Relaxed point defects in Zn2SnGeAs4 (I-4)

Each is one defect in a periodic cell, named by the atoms that it adds and removes. Nearby atoms may have rearranged, and its site needn't be the most stable one. Unless it was free, the lattice is the bulk crystal's, which may come from another functional.

One Zn vacancy (As32Ge8Sn8Zn15), relaxed in r2SCAN:
63
Lattice="-11.5363 0 0 0 -11.5363 0 17.3044 17.3044 11.4942" pbc="T T T"
Sn -2.822 -8.701 0.041
Zn -5.768 -5.768 0.002
Sn -8.715 -2.835 0.041
Zn -5.768 0 0.01
As 1.266 -1.187 1.358
As -1.266 1.187 1.358
As 1.372 -7.152 1.489
As -4.375 -7.14 1.491
As -7.161 -4.397 1.491
As -1.372 -4.384 1.489
As -4.374 -1.358 1.505
As -7.162 1.358 1.505
Zn 0.048 -2.802 2.798
Ge -2.848 0.045 2.848
Ge 2.848 -0.045 2.848
Zn -0.048 2.802 2.798
Ge -2.872 -5.763 2.866
Ge 2.872 -5.773 2.866
Zn -5.763 -2.884 2.869
Zn -5.773 2.884 2.869
As 1.509 -4.241 4.231
As -1.521 -1.505 4.236
As 1.521 1.505 4.236
As -1.509 4.241 4.231
As -4.24 -4.263 4.254
As 4.247 -1.515 4.253
As -4.247 1.515 4.253
As 4.24 4.263 4.254
Sn 0 0 5.74
Sn 5.768 0 5.75
Sn 0 5.768 5.749
Zn 2.871 2.88 5.751
Zn 8.648 2.898 5.75
Sn 5.768 5.768 5.76
Zn 2.888 8.638 5.75
Zn -2.871 8.657 5.751
As 4.254 1.521 7.247
As 10.032 1.528 7.246
As 1.504 10.008 7.246
As 7.283 10.015 7.247
As 7.273 4.248 7.265
As 1.527 4.259 7.269
As 4.264 7.289 7.265
As 10.01 7.277 7.269
Ge 11.532 2.896 8.634
Ge 11.541 8.64 8.634
Zn 2.884 11.531 8.631
Zn 8.653 11.542 8.631
Ge 5.723 2.921 8.653
Zn 2.965 5.719 8.703
Zn 8.571 5.818 8.703
Ge 5.813 8.615 8.653
As 10.152 4.396 10.011
As 12.921 7.141 10.011
As 4.41 10.142 9.995
As 10.164 10.143 10.009
As 7.127 12.931 9.995
As 12.909 12.93 10.009
As 4.582 4.503 10.143
As 6.954 7.034 10.143
Sn 8.602 8.589 11.46
Zn 5.768 11.536 11.488
Sn 14.47 14.483 11.46

La in place of one Zn atom (As24Ge6LaSn6Zn11, charge +1), loosely relaxed in r2SCAN:
48
Lattice="2.8841 -8.6522 -5.7471 2.8841 8.6522 -5.7471 8.6522 -2.8841 5.7471" pbc="T T T"
As 7.097 -1.287 -9.9
Zn 5.76 -2.922 -8.595
Ge 8.791 -0.115 -8.594
As 7.363 -4.284 -7.311
As 4.207 -1.506 -7.291
As 10.133 -1.591 -7.215
As 7.494 1.13 -7.026
As 3.906 4.425 -7.043
Sn 5.86 -5.845 -5.885
Zn 8.677 -2.907 -5.765
Sn 5.707 -0.138 -5.673
Sn 11.567 0.001 -5.672
Zn 8.726 2.815 -5.719
Sn 5.627 5.871 -5.657
Zn 14.361 -2.754 -5.645
As 4.518 -4.006 -4.679
As 7.251 4.241 -4.361
As 7.29 -7.33 -4.287
As 4.268 1.498 -4.253
As 10.067 -4.205 -4.24
As 7.382 -1.482 -4.24
As 10.044 1.54 -4.188
As 13.135 -1.336 -4.072
Ge 5.872 -2.849 -2.973
Zn 8.679 -5.786 -2.939
Ge 11.583 -2.812 -2.88
Zn 2.843 -0.014 -2.909
Ge 5.81 2.867 -2.927
Zn 8.675 0.043 -2.817
Ge 11.443 3.009 -2.829
La 3.501 -5.168 -2.298
As 7.102 -4.459 -1.58
As 4.353 -1.456 -1.569
As 10.111 -7.19 -1.526
As 10.143 -1.413 -1.491
As 1.325 1.349 -1.523
As 7.12 1.385 -1.493
As 10.11 4.49 -1.439
Zn 11.395 -5.702 -0.125
Zn 5.734 -0.056 -0.064
Sn 8.6 -2.926 -0.036
Sn 8.635 2.893 0.016
Zn 11.388 -0.09 0.115
As 7.121 -1.383 1.441
As 10.114 -4.415 1.478
As 10.097 1.355 1.546
Zn 5.776 -2.918 2.806
Ge 8.598 -0.024 2.872

La in place of one Zn atom (As24Ge6LaSn6Zn11, charge -1), loosely relaxed in r2SCAN:
48
Lattice="2.8841 -8.6522 -5.7471 2.8841 8.6522 -5.7471 8.6522 -2.8841 5.7471" pbc="T T T"
Zn 5.891 -2.888 -8.743
La 5.125 2.947 -7.796
As 4.329 -1.578 -7.284
As 10.012 -1.517 -7.346
As 7.278 -4.301 -7.25
As 7.515 1.367 -7.173
As 3.405 4.992 -6.435
Zn 8.721 -2.933 -5.833
Sn 5.888 -0.1 -5.761
Sn 11.503 -0.07 -5.78
Zn 2.939 8.497 -5.819
Sn 5.698 -5.688 -5.658
Zn 2.952 -2.894 -5.668
As 4.443 7.078 -4.53
As 13.036 -1.647 -4.364
As 4.353 1.53 -4.373
As 10.013 -4.317 -4.278
As 7.38 -1.601 -4.287
As 7.244 4.226 -4.344
As 7.261 -7.233 -4.232
As 10.075 1.475 -4.246
As 4.179 -4.249 -3.999
Ge 5.744 -8.741 -3.013
Ge 11.557 -2.991 -2.938
Ge 5.807 -2.788 -2.862
Zn 8.662 -0.01 -2.891
Zn 2.916 0.105 -2.912
Ge 5.797 2.908 -2.899
Ge 11.44 2.963 -2.859
Zn 8.631 -5.761 -2.822
As 10.203 -1.441 -1.575
As 4.57 -1.135 -1.565
As 10.026 4.534 -1.629
As 7.14 -4.33 -1.469
As 1.372 1.406 -1.464
As 7.168 1.396 -1.539
As 10.144 -7.129 -1.406
Sn 3.174 -3.083 -0.546
Sn 8.696 2.904 -0.064
Sn 8.686 -2.865 0.027
Zn 5.87 -5.767 0.056
Zn 11.316 -0.113 0.112
Zn 5.834 0.143 0.055
As 10.19 -4.369 1.519
As 7.164 -1.314 1.475
As 10.056 1.34 1.572
Zn 5.671 -2.836 2.699
Ge 8.585 0.006 2.98

La in place of one Zn atom (As24Ge6LaSn6Zn11, charge -3), relaxed in r2SCAN:
48
Lattice="2.8841 -8.6522 -5.7471 2.8841 8.6522 -5.7471 8.6522 -2.8841 5.7471" pbc="T T T"
As 7.096 -1.171 -9.766
Zn 5.868 2.558 -8.688
Zn 5.872 -2.874 -8.526
Ge 8.712 -0.03 -8.398
As 4.374 3.964 -7.373
As 7.375 -4.243 -7.118
As 4.29 -1.533 -7.129
As 10.134 -1.518 -7.102
As 7.39 1.525 -7.078
Zn 2.982 2.919 -5.677
Sn 5.912 -5.717 -5.565
Zn 2.956 -2.866 -5.6
Zn 8.749 -2.907 -5.587
Sn 11.845 -0.209 -5.599
Sn 5.793 0.02 -5.646
Zn 8.653 3.04 -5.573
As 6.795 4.411 -4.451
As 13.382 -2.002 -4.396
As 10.149 1.328 -4.409
As 7.301 -1.518 -4.156
As 4.27 1.524 -4.159
As 7.345 -7.326 -4.077
As 4.297 -4.286 -4.107
As 10.077 -4.31 -4.102
As 9.022 3.775 -3.186
Ge 11.634 -2.913 -2.832
Zn 2.97 0.017 -2.758
Zn 8.72 0.038 -2.822
Ge 11.502 2.617 -2.808
Ge 5.803 2.899 -2.791
Zn 8.711 -5.781 -2.712
Ge 5.784 -2.86 -2.749
As 10.282 -7.152 -1.375
As 7.162 -4.367 -1.394
As 10.271 -1.359 -1.447
As 1.516 1.538 -1.383
As 7.264 1.465 -1.357
As 4.478 -1.361 -1.346
Sn 2.078 -2.275 -0.591
Sn 8.897 3.213 -0.079
Sn 8.763 -2.898 0.072
Zn 5.888 0.062 0.113
As 10.265 1.506 1.464
As 7.348 -1.302 1.648
As 10.173 -4.439 1.651
Zn 5.32 -2.594 2.506
Ge 8.891 0.178 2.937
La 8.03 -3.364 4.213

La in place of one Zn atom (As24Ge6LaSn6Zn11, charge -2, atomic moments summing to 0.5 μB), loosely relaxed in r2SCAN:
48
Lattice="2.8841 -8.6522 -5.7471 2.8841 8.6522 -5.7471 8.6522 -2.8841 5.7471" pbc="T T T"
Zn 5.783 2.776 -8.664
Zn 5.799 -2.897 -8.633
Ge 8.674 -0.06 -8.533
As 10.093 -1.66 -7.268
As 4.293 -1.462 -7.265
As 4.267 4.215 -7.335
As 7.296 -4.211 -7.173
As 7.284 1.517 -7.217
Zn 3.015 -2.868 -5.76
Sn 11.717 -0.255 -5.809
Sn 5.732 5.701 -5.766
Sn 5.734 0.067 -5.703
Zn 8.683 2.817 -5.683
Zn 2.884 2.974 -5.706
Sn 5.852 -5.733 -5.635
Zn 8.672 -2.863 -5.642
As 10.171 1.303 -4.444
As 13.187 -1.758 -4.286
As 7.235 4.2 -4.283
As 4.294 -4.236 -4.181
As 7.276 -1.432 -4.204
As 4.236 1.591 -4.194
As 4.312 7.254 -4.24
As 7.302 -7.3 -4.145
As 9.862 -4.215 -4.016
Ge 5.79 -2.834 -2.808
Ge 11.501 -2.836 -2.835
Zn 2.912 0.068 -2.784
Zn 8.656 0.128 -2.801
Ge 5.773 2.91 -2.781
Zn 8.614 -5.807 -2.679
As 9.515 3.68 -2.65
As 10.179 -1.305 -1.451
As 10.247 -7.181 -1.436
As 7.1 -4.354 -1.376
As 4.414 -1.352 -1.421
As 1.417 1.498 -1.409
As 7.195 1.527 -1.347
La 11.206 5.011 -0.783
Sn 8.693 -2.842 0.044
Zn 5.802 0.099 0.019
Sn 8.703 3.293 0.107
As 10.295 -4.364 1.446
As 10.128 1.486 1.447
As 7.239 -1.244 1.502
Ge 8.782 -5.915 2.589
Zn 5.789 -2.761 2.68
Ge 8.785 0.096 2.871

La in place of one Zn atom (As24Ge6LaSn6Zn11, atomic moments summing to 0.5 μB), loosely relaxed in r2SCAN:
48
Lattice="2.8841 -8.6522 -5.7471 2.8841 8.6522 -5.7471 8.6522 -2.8841 5.7471" pbc="T T T"
Zn 5.846 -2.902 -8.707
La 5.186 2.998 -7.854
As 4.307 -1.56 -7.286
As 10.014 -1.534 -7.315
As 7.269 -4.297 -7.245
As 7.507 1.361 -7.171
As 3.463 4.996 -6.48
Zn 8.696 -2.934 -5.805
Sn 5.873 -0.101 -5.756
Sn 11.52 -0.064 -5.783
Sn 5.713 -5.744 -5.687
Zn 2.941 -2.902 -5.712
As 13.034 -1.645 -4.359
As 4.354 1.524 -4.354
As 4.388 7.18 -4.398
As 7.28 -7.259 -4.251
As 10.008 -4.32 -4.279
As 7.359 -1.592 -4.266
As 10.082 1.475 -4.251
As 7.29 4.203 -4.305
As 4.216 -4.252 -4.097
Ge 5.795 -8.719 -2.964
Ge 11.549 -2.983 -2.945
Ge 5.793 -2.829 -2.872
Zn 8.667 -0.005 -2.895
Zn 2.895 0.076 -2.932
Ge 5.791 2.899 -2.884
Zn 8.632 -5.775 -2.837
As 10.216 -1.422 -1.582
As 4.51 -1.211 -1.574
As 10.038 4.527 -1.616
As 7.143 -4.342 -1.484
As 1.368 1.394 -1.5
As 7.169 1.391 -1.539
As 10.147 -7.143 -1.442
Sn 3.084 -2.939 -0.24
Zn 0.051 -0.122 -0.085
Sn 8.685 2.905 -0.057
Zn 5.884 -5.785 0.03
Sn 8.686 -2.86 0.001
Zn 5.819 0.098 0.009
Zn 11.365 -0.105 0.101
As 10.185 -4.384 1.483
As 7.156 -1.326 1.455
As 10.074 1.341 1.548
Zn 5.695 -2.82 2.729
Ge 8.561 -5.668 2.853
Ge 8.589 0 2.937

La in place of one Zn atom (As24Ge6LaSn6Zn11, charge +1), relaxed in HSE06:
48
Lattice="2.8841 -8.6522 -5.7471 2.8841 8.6522 -5.7471 8.6522 -2.8841 5.7471" pbc="T T T"
As 7.121 -1.291 -9.909
Zn 5.759 -2.924 -8.603
As 7.357 -4.297 -7.305
As 4.207 -1.496 -7.294
As 10.126 -1.578 -7.217
As 7.495 1.123 -7.016
As 3.903 4.445 -7.036
Sn 5.852 -5.848 -5.887
Zn 8.679 -2.911 -5.754
Sn 5.701 -0.14 -5.67
Sn 11.562 -0.003 -5.677
Zn 8.726 2.827 -5.715
Sn 5.645 5.864 -5.678
Zn 14.36 -2.759 -5.645
As 4.54 -4.005 -4.666
As 7.229 4.244 -4.368
As 7.268 -7.326 -4.284
As 10.089 -4.21 -4.232
As 7.359 -1.485 -4.234
As 4.298 1.503 -4.247
As 10.066 1.538 -4.193
As 13.12 -1.331 -4.067
Ge 5.862 -2.851 -2.955
Zn 8.675 -5.786 -2.937
Ge 11.585 -2.812 -2.883
Zn 2.855 -0.012 -2.912
Ge 5.814 2.878 -2.921
Ge 5.901 -8.762 -2.849
Zn 8.672 0.05 -2.822
Ge 11.444 3.01 -2.834
La 3.451 -5.206 -2.341
As 7.102 -4.439 -1.576
As 4.362 -1.464 -1.561
As 10.112 -7.204 -1.523
As 10.144 -1.424 -1.501
As 1.323 1.355 -1.527
As 7.119 1.404 -1.493
As 10.113 4.477 -1.443
Zn 11.399 -5.707 -0.116
Zn 5.743 -0.049 -0.052
Sn 8.599 -2.919 -0.037
Sn 8.636 2.895 0.01
Zn 11.398 -0.1 0.114
As 10.099 -4.406 1.48
As 7.143 -1.383 1.453
As 10.083 1.353 1.534
Zn 5.773 -2.921 2.806
Ge 8.605 -0.021 2.874

La in place of one Zn atom (As24Ge6LaSn6Zn11, atomic moments summing to 0.5 μB), relaxed in HSE06:
48
Lattice="2.8841 -8.6522 -5.7471 2.8841 8.6522 -5.7471 8.6522 -2.8841 5.7471" pbc="T T T"
Zn 5.846 -2.901 -8.709
La 5.221 3.025 -7.892
As 4.292 -1.554 -7.288
As 10.009 -1.515 -7.31
As 7.27 -4.309 -7.242
As 7.486 1.348 -7.168
As 3.478 4.982 -6.508
Zn 8.698 -2.937 -5.792
Sn 5.852 -0.104 -5.767
Sn 11.516 -0.054 -5.782
Sn 5.712 -5.742 -5.699
Zn 2.94 -2.91 -5.705
As 4.409 7.183 -4.388
As 7.256 -7.259 -4.256
As 10.037 -4.322 -4.269
As 7.34 -1.583 -4.267
As 13.016 -1.624 -4.35
As 4.385 1.522 -4.348
As 7.266 4.211 -4.294
As 10.09 1.48 -4.248
As 4.24 -4.267 -4.097
Ge 5.789 -8.712 -2.96
Ge 11.555 -2.972 -2.937
Ge 5.793 -2.834 -2.878
Zn 8.664 -0.002 -2.891
Zn 2.891 0.079 -2.935
Ge 5.79 2.901 -2.874
Zn 8.632 -5.781 -2.843
As 10.206 -1.446 -1.579
As 4.512 -1.224 -1.584
As 10.048 4.508 -1.601
As 7.129 -4.344 -1.493
As 1.361 1.411 -1.502
As 7.162 1.403 -1.534
As 10.153 -7.156 -1.443
Sn 3.082 -2.924 -0.236
Zn 0.056 -0.111 -0.066
Sn 8.687 2.902 -0.056
Zn 5.86 -5.781 0.037
Sn 8.675 -2.871 -0.011
Zn 5.819 0.087 0.015
Zn 11.381 -0.123 0.091
As 10.164 -4.387 1.481
As 7.184 -1.333 1.461
As 10.078 1.341 1.528
Zn 5.702 -2.821 2.744
Ge 8.56 -5.664 2.851
Ge 8.601 0.012 2.927

La in place of one Zn atom (As24Ge6LaSn6Zn11, charge -1), loosely relaxed in HSE06:
48
Lattice="2.8841 -8.6522 -5.7471 2.8841 8.6522 -5.7471 8.6522 -2.8841 5.7471" pbc="T T T"
Zn 5.897 -2.872 -8.753
La 5.121 2.956 -7.837
As 4.313 -1.566 -7.29
As 10 -1.491 -7.336
As 7.269 -4.31 -7.247
As 7.487 1.37 -7.182
As 3.416 4.99 -6.458
Zn 8.721 -2.939 -5.819
Sn 5.869 -0.092 -5.774
Sn 11.503 -0.059 -5.781
Zn 2.964 8.493 -5.799
Sn 5.693 -5.691 -5.667
Zn 2.963 -2.906 -5.664
As 4.492 7.076 -4.524
As 13.024 -1.632 -4.375
As 4.383 1.536 -4.366
As 10.039 -4.323 -4.265
As 7.357 -1.592 -4.289
As 7.229 4.238 -4.31
As 7.233 -7.234 -4.233
As 10.084 1.477 -4.247
As 4.206 -4.272 -4.002
Ge 5.731 -8.734 -3.006
Ge 11.568 -2.976 -2.941
Ge 5.797 -2.789 -2.869
Zn 8.66 -0.008 -2.888
Zn 2.911 0.102 -2.921
Ge 5.798 2.911 -2.884
Ge 11.436 2.961 -2.859
Zn 8.623 -5.766 -2.821
As 10.201 -1.463 -1.574
As 4.563 -1.147 -1.569
As 10.045 4.519 -1.61
As 7.116 -4.326 -1.476
As 1.369 1.42 -1.469
As 7.163 1.41 -1.531
As 10.151 -7.141 -1.41
Sn 3.194 -3.11 -0.557
Sn 8.702 2.905 -0.064
Sn 8.677 -2.876 0.015
Zn 5.841 -5.765 0.065
Zn 11.328 -0.117 0.105
Zn 5.831 0.135 0.059
As 10.168 -4.386 1.515
As 7.189 -1.321 1.485
As 10.06 1.349 1.561
Zn 5.678 -2.83 2.729
Ge 8.599 0.018 2.971

P in place of one Ge atom (As24Ge5PSn6Zn12, charge -1), relaxed in r2SCAN:
48
Lattice="2.8841 -8.6522 -5.7471 2.8841 8.6522 -5.7471 8.6522 -2.8841 5.7471" pbc="T T T"
Zn 5.715 -2.834 -8.642
Zn 5.742 2.868 -8.618
As 7.179 -4.185 -7.304
As 9.979 -1.505 -7.259
As 7.281 1.49 -7.259
As 4.221 4.268 -7.262
As 4.239 -1.505 -7.241
Sn 5.761 -5.722 -5.773
Zn 8.598 -2.921 -5.778
Zn 8.626 2.895 -5.759
Zn 2.881 -2.892 -5.737
Sn 5.77 -0.003 -5.726
Zn 2.887 2.873 -5.747
As 7.279 -7.28 -4.295
As 10.049 -4.279 -4.321
As 7.269 -1.549 -4.252
As 13.022 -1.53 -4.268
As 10.017 1.511 -4.281
As 7.207 4.236 -4.278
As 4.246 7.296 -4.282
As 4.241 -4.263 -4.231
As 4.311 1.569 -4.234
Ge 5.761 -8.645 -2.908
Zn 8.664 -5.757 -2.911
Ge 5.754 -2.886 -2.87
Ge 11.532 -2.914 -2.87
Zn 8.711 -0.076 -2.898
Zn 2.902 0.034 -2.891
Zn 8.599 5.714 -2.865
P 5.779 2.889 -2.804
As 10.172 -7.148 -1.509
As 7.133 -4.394 -1.511
As 4.407 -1.365 -1.51
As 10.189 -1.407 -1.509
As 7.222 1.184 -1.516
As 1.362 1.378 -1.491
As 10.137 4.344 -1.495
Sn 8.638 -8.658 -0.024
Sn 2.874 -2.88 -0.027
Sn 8.636 -2.873 -0.003
Zn 5.815 -0.051 0.023
Sn 8.638 2.762 -0.038
Zn 11.504 5.763 -0.025
As 10.153 -4.394 1.487
As 10.177 1.346 1.514
As 7.132 -1.412 1.553
Ge 8.632 -5.766 2.853
Ge 8.659 -0.009 2.881

P in place of one Ge atom (As64Ge15PSn16Zn32, charge +1), relaxed in r2SCAN:
128
Lattice="0 -11.5363 -11.4942 -11.5363 0 -11.4942 11.5363 0 -11.4942" pbc="T T T"
As 1.521 -10.036 -30.242
Zn 2.877 -8.685 -28.729
As -1.463 -9.97 -27.195
As 4.272 -10.017 -27.236
As 1.457 -7.339 -27.196
P -0.002 -8.657 -25.864
Zn 2.885 -5.766 -25.836
As -4.419 -10.16 -24.488
As 7.135 -10.157 -24.482
As 1.321 -10.108 -24.537
As -1.318 -7.205 -24.532
As 4.417 -7.15 -24.489
As 1.362 -4.377 -24.489
Zn -0.032 -11.526 -23.008
Sn -2.889 -8.683 -22.987
Sn 2.885 -8.625 -22.99
Zn 0.032 -5.779 -23.005
Sn 2.886 -2.883 -22.982
As -7.147 -10.178 -21.492
As -1.375 -10.179 -21.481
As 4.385 -10.181 -21.505
As 10.162 -10.182 -21.496
As -4.39 -7.126 -21.501
As 1.37 -7.132 -21.48
As 7.143 -7.131 -21.494
As -1.378 -4.426 -21.512
As 4.392 -4.413 -21.495
As 1.371 -1.36 -21.491
Ge 2.88 -11.534 -20.119
Zn -5.776 -8.655 -20.107
Zn -0.004 -8.656 -20.097
Zn 5.774 -8.657 -20.111
Ge -8.656 -5.776 -20.115
Ge -2.883 -5.772 -20.118
Ge 2.887 -5.767 -20.115
Zn -5.768 -2.885 -20.111
Zn -0.001 -2.895 -20.115
Zn 5.768 -2.89 -20.115
Ge -2.879 0.001 -20.114
As 10.016 -7.277 -18.751
As -4.245 -10.035 -18.739
As 1.521 -10.037 -18.735
As 7.301 -10.041 -18.719
As -7.303 -7.269 -18.716
As -1.523 -7.269 -18.735
As 4.246 -7.275 -18.741
As -4.247 -4.268 -18.741
As 1.52 -4.272 -18.737
As 7.289 -4.269 -18.738
As -1.52 -1.497 -18.727
As 4.25 -1.507 -18.74
Zn 2.894 -2.897 -17.255
Sn -0.005 -11.534 -17.238
Zn -2.882 -8.656 -17.247
Zn 2.88 -8.65 -17.248
Zn 8.655 -8.624 -17.24
Sn -5.763 -5.768 -17.235
Sn 0.003 -5.772 -17.237
Sn 5.762 -5.768 -17.248
Sn 11.504 -5.765 -17.242
Zn -2.882 -2.89 -17.247
Sn 0.03 -0.007 -17.237
As -7.286 -4.247 -15.752
As -4.259 -1.526 -15.753
As -1.511 -10.011 -15.744
As 4.251 -10.01 -15.745
As -4.255 -7.297 -15.745
As 1.508 -7.296 -15.744
As 7.263 -7.293 -15.742
As 4.258 -4.252 -15.743
As -1.51 -4.248 -15.746
As 10.02 -4.231 -15.743
As 1.516 -1.545 -15.744
As 7.279 -1.522 -15.745
Zn -2.882 -11.534 -14.365
Ge -5.757 -8.657 -14.369
Ge 0 -8.655 -14.371
Ge 5.755 -8.653 -14.368
Zn -2.881 -5.772 -14.365
Zn 2.882 -5.776 -14.364
Zn 8.648 -5.768 -14.391
Ge -5.771 -2.888 -14.364
Ge 0 -2.898 -14.37
Ge 5.77 -2.888 -14.38
Zn 2.898 -0.016 -14.393
Zn -2.893 -0.012 -14.339
As 1.362 -10.156 -12.993
As -1.361 -7.153 -12.993
As 4.402 -7.152 -12.986
As -4.402 -4.389 -12.993
As 1.364 -4.392 -12.989
As 7.135 -4.391 -12.984
As -7.136 -1.384 -12.991
As -1.364 -1.396 -12.994
As 4.407 -1.386 -12.982
As 10.173 -1.38 -12.991
Sn -2.88 -8.651 -11.494
Sn 2.88 -8.657 -11.493
Zn -5.763 -5.765 -11.498
Zn -0.003 -5.771 -11.501
Zn 5.762 -5.767 -11.499
Sn -2.888 -2.89 -11.487
Sn 2.884 -2.892 -11.493
Sn 8.652 -2.879 -11.494
Zn -5.778 -0.008 -11.494
Zn 5.776 -0.002 -11.498
As 1.374 -7.127 -10
As -1.374 -4.413 -9.998
As 4.39 -4.412 -9.99
As -4.396 -1.361 -9.998
As 7.146 -1.359 -9.99
As 1.375 -1.344 -10.019
Zn 0.002 -8.658 -8.632
Ge -2.89 -5.767 -8.627
Zn 0.002 -2.88 -8.624
Ge -8.647 -0.009 -8.626
Ge -2.889 -0.009 -8.62
As 1.521 -4.277 -7.235
As -1.518 -1.503 -7.244
As 4.246 -1.501 -7.249
Zn -2.891 -2.878 -5.76
Zn 2.881 -2.879 -5.757
Sn -5.762 -0.006 -5.754
Sn 5.76 -0.002 -5.742
As 1.507 -1.523 -4.255
Ge -0.001 -2.875 -2.878
Zn 2.88 -0.002 -2.871
Zn 0.004 -0.001 -0.008

P in place of one Ge atom (As64Ge15PSn16Zn32, atomic moments summing to 0.6 μB), relaxed in r2SCAN:
128
Lattice="0 -11.5363 -11.4942 -11.5363 0 -11.4942 11.5363 0 -11.4942" pbc="T T T"
Ge 2.876 -11.532 -31.601
Zn 0.001 -8.656 -31.599
As 1.508 -10.035 -30.209
Sn -5.761 -11.531 -28.729
Zn -2.878 -8.659 -28.736
As -1.548 -10.039 -27.199
As 4.256 -10.006 -27.239
As 1.535 -7.257 -27.205
Zn 2.869 -11.529 -25.871
P 0.004 -8.662 -25.889
Zn -2.864 -5.785 -25.88
As -4.415 -10.156 -24.482
As 7.133 -10.158 -24.484
As 1.329 -10.123 -24.504
As -1.321 -7.201 -24.519
As 4.413 -7.154 -24.48
As 1.366 -4.378 -24.485
Zn -0.017 -11.528 -23.004
Sn -2.876 -8.666 -22.994
Sn 8.653 -8.655 -22.983
Sn 2.876 -8.646 -22.988
Zn 0.027 -5.794 -23.014
Sn -2.885 -2.892 -22.986
As -7.152 -10.179 -21.489
As -1.379 -10.18 -21.484
As 4.394 -10.18 -21.503
As 10.164 -10.178 -21.491
As -4.384 -7.131 -21.502
As 1.381 -7.132 -21.48
As 7.153 -7.128 -21.488
As -1.37 -4.435 -21.517
As 4.396 -4.412 -21.501
As 1.374 -1.356 -21.49
Zn -5.771 -8.654 -20.117
Zn 0.001 -8.658 -20.106
Zn 5.775 -8.657 -20.119
Ge -2.884 -5.77 -20.122
Ge 2.891 -5.766 -20.116
Zn -5.766 -2.888 -20.103
Zn 0.004 -2.901 -20.129
As -1.515 -1.515 -18.754
As -4.254 -10.037 -18.735
As 1.523 -10.04 -18.735
As 7.293 -10.034 -18.741
As -7.292 -7.274 -18.743
As -1.521 -7.27 -18.739
As 4.255 -7.272 -18.741
As 10.029 -7.27 -18.721
As -4.246 -4.273 -18.731
As 1.523 -4.269 -18.737
As 7.289 -4.27 -18.737
As 4.249 -1.504 -18.742
Zn -2.885 -8.654 -17.252
Zn 2.889 -8.653 -17.252
Zn -2.879 -2.879 -17.252
Zn 2.887 -2.884 -17.252
Zn -8.661 -8.641 -17.236
Sn -11.515 -5.759 -17.229
Sn -5.777 -5.774 -17.236
Sn -0.002 -5.768 -17.236
Sn 5.767 -5.767 -17.234
Sn -0.03 -0.003 -17.224
Sn 5.761 -0.002 -17.234
As 7.275 -7.3 -15.75
As 10.034 -4.24 -15.751
As 1.5 -1.526 -15.752
As -1.511 -10.013 -15.746
As 4.26 -10.012 -15.743
As -4.26 -7.296 -15.748
As 1.512 -7.294 -15.749
As -7.287 -4.251 -15.747
As -1.512 -4.245 -15.745
As 4.256 -4.244 -15.744
As -4.251 -1.521 -15.75
As 7.277 -1.526 -15.749
Ge -5.764 -8.656 -14.371
Ge 0 -8.652 -14.374
Ge 5.764 -8.65 -14.369
Zn -2.886 -5.773 -14.361
Zn 2.885 -5.773 -14.362
Ge -5.768 -2.886 -14.39
Ge 0.001 -2.889 -14.372
Ge 5.77 -2.887 -14.376
Zn -8.65 -0.003 -14.361
Zn 8.653 -0.003 -14.364
Zn -8.629 -5.747 -14.344
Zn -2.908 -0.026 -14.344
As 1.363 -10.153 -12.993
As -1.362 -7.155 -12.99
As 4.405 -7.15 -12.984
As -4.407 -4.384 -12.996
As 1.366 -4.387 -12.989
As 7.144 -4.396 -13
As -7.129 -1.388 -12.993
As -1.365 -1.393 -12.989
As 4.399 -1.382 -12.996
As 10.171 -1.384 -12.986
Zn 0.001 -11.535 -11.503
Sn 2.879 -8.651 -11.489
Zn -5.756 -5.771 -11.503
Zn 0.003 -5.773 -11.503
Zn 5.774 -5.765 -11.504
Sn -8.653 -2.878 -11.487
Sn -2.888 -2.891 -11.488
Sn 2.886 -2.883 -11.491
Zn -5.779 -0.002 -11.5
Zn 5.773 -0.011 -11.505
As 1.374 -7.129 -9.994
As -1.373 -4.414 -10.001
As 4.398 -4.407 -10.001
As -4.395 -1.359 -10.002
As 7.145 -1.368 -9.997
As 1.378 -1.343 -10.014
Ge -2.875 -5.772 -8.616
Ge 2.885 -5.764 -8.627
Zn -5.766 -2.889 -8.623
Zn 0 -2.876 -8.635
Ge -2.891 -0.003 -8.62
Ge 2.89 0.001 -8.625
Ge 8.654 -0.004 -8.627
As 1.518 -4.254 -7.26
As -1.52 -1.504 -7.248
As 4.251 -1.5 -7.238
Zn -2.886 -2.883 -5.759
Zn 2.884 -2.891 -5.759
Sn -0.002 -0.003 -5.742
As 1.512 -1.527 -4.254
Ge -0.002 -2.879 -2.877

P in place of one Ge atom (As24Ge5PSn6Zn12, charge +1), relaxed in HSE06:
48
Lattice="2.8841 -8.6522 -5.7471 2.8841 8.6522 -5.7471 8.6522 -2.8841 5.7471" pbc="T T T"
Zn 5.767 0.002 -11.485
Zn 5.758 -2.891 -8.663
Ge 8.652 -0.002 -8.614
As 7.338 -4.331 -7.301
As 10.015 -1.488 -7.251
As 7.294 1.497 -7.257
As 4.253 4.262 -7.269
As 4.254 -1.49 -7.234
Sn 5.764 -5.8 -5.763
Zn 8.692 -2.902 -5.753
Sn 5.8 -0.001 -5.75
Zn 2.889 -2.885 -5.741
Zn 8.648 2.842 -5.723
Zn 2.907 2.911 -5.725
Sn 5.737 5.752 -5.749
As 4.308 -4.248 -4.273
As 7.262 -1.553 -4.265
As 13.019 -1.525 -4.256
As 4.286 7.291 -4.253
As 7.253 -7.291 -4.247
As 10.047 -4.251 -4.225
As 10.077 1.519 -4.245
As 4.343 1.556 -4.194
As 7.202 4.19 -4.206
Zn 2.896 -5.774 -2.905
Zn 8.635 -5.772 -2.854
Ge 5.774 -2.897 -2.864
Ge 11.543 -2.874 -2.858
Zn 8.671 -0.015 -2.91
P 5.769 2.884 -2.866
Zn 8.646 5.771 -2.867
Zn 2.885 -0.009 -2.838
As 7.078 1.434 -1.561
As 10.174 -7.154 -1.494
As 7.11 -4.383 -1.472
As 4.41 -1.421 -1.486
As 10.189 -1.386 -1.47
As 1.342 1.391 -1.516
As 10.184 4.386 -1.506
Sn 8.659 -8.654 -0.008
Sn 8.65 -2.887 -0.003
Zn 5.738 0.01 -0.007
Sn 8.637 2.921 -0.018
As 10.152 -4.395 1.492
As 7.154 -1.36 1.468
As 10.101 1.358 1.472
Ge 8.665 -5.756 2.881
Ge 8.624 0.004 2.874
